Relaxed structures: Fm-3m GdSb(100) on Fm-3m ZrN(100)

1 cell of GdSb(100) on 2 of ZrN(100), with [01-1] along [001]; the film is strained by +4.0% and +4.0% in the plane and −1.2% along its normal. The learned potential PET-MAD placed the film on the substrate, for up to three pairs of terminations. DFT then relaxed up to 6 Å on each side of the interface, with the rest of the substrate held and the rest of the film rigid, and the same atoms of each slab alone.

The interface (4 Gd, 12 N, 4 Sb and 12 Zr atoms), relaxed in r2SCAN+rVV10:
32
Lattice="3.2387 3.2387 0 -3.2387 3.2387 0 0 0 38.4" pbc="T T F"
N -3.234 3.24 7.47
N 0.004 3.24 7.47
Zr -1.618 1.62 7.674
Zr -1.618 4.858 7.674
N -1.617 1.619 9.825
N -1.617 4.857 9.825
Zr -0.001 3.237 9.858
Zr 3.238 3.238 9.858
N 0 0 12.135
Zr -1.619 1.619 12.135
Zr 1.619 1.619 12.135
N 0 3.239 12.135
Zr 0 0 14.425
N -1.619 1.619 14.425
N 1.619 1.619 14.425
Zr 0 3.239 14.425
Zr 1.617 1.62 16.658
N -0.003 3.24 16.805
N 3.236 3.24 16.805
Zr 1.616 4.859 16.768
N 1.616 1.621 18.79
Zr -0.004 3.24 19.069
Zr 3.234 3.241 19.069
N 1.614 4.86 19.128
Sb 1.603 1.626 21.66
Gd 1.604 4.864 21.784
Gd 1.597 1.629 24.838
Sb 1.595 4.868 24.853
Sb 1.585 1.634 27.889
Gd 1.589 4.871 27.954
Gd 1.581 1.63 30.846
Sb 1.582 4.87 31.061

The strained slab of Fm-3m GdSb(100) alone (4 Gd and 4 Sb atoms), relaxed in r2SCAN+rVV10:
8
Lattice="3.2387 3.2387 0 -3.2387 3.2387 0 0 0 22.4" pbc="T T F"
Sb 1.523 1.66 6.479
Gd 1.523 4.899 6.685
Gd 1.523 1.658 9.605
Sb 1.522 4.897 9.681
Sb 1.52 1.657 12.698
Gd 1.524 4.894 12.763
Gd 1.517 1.653 15.655
Sb 1.518 4.893 15.87
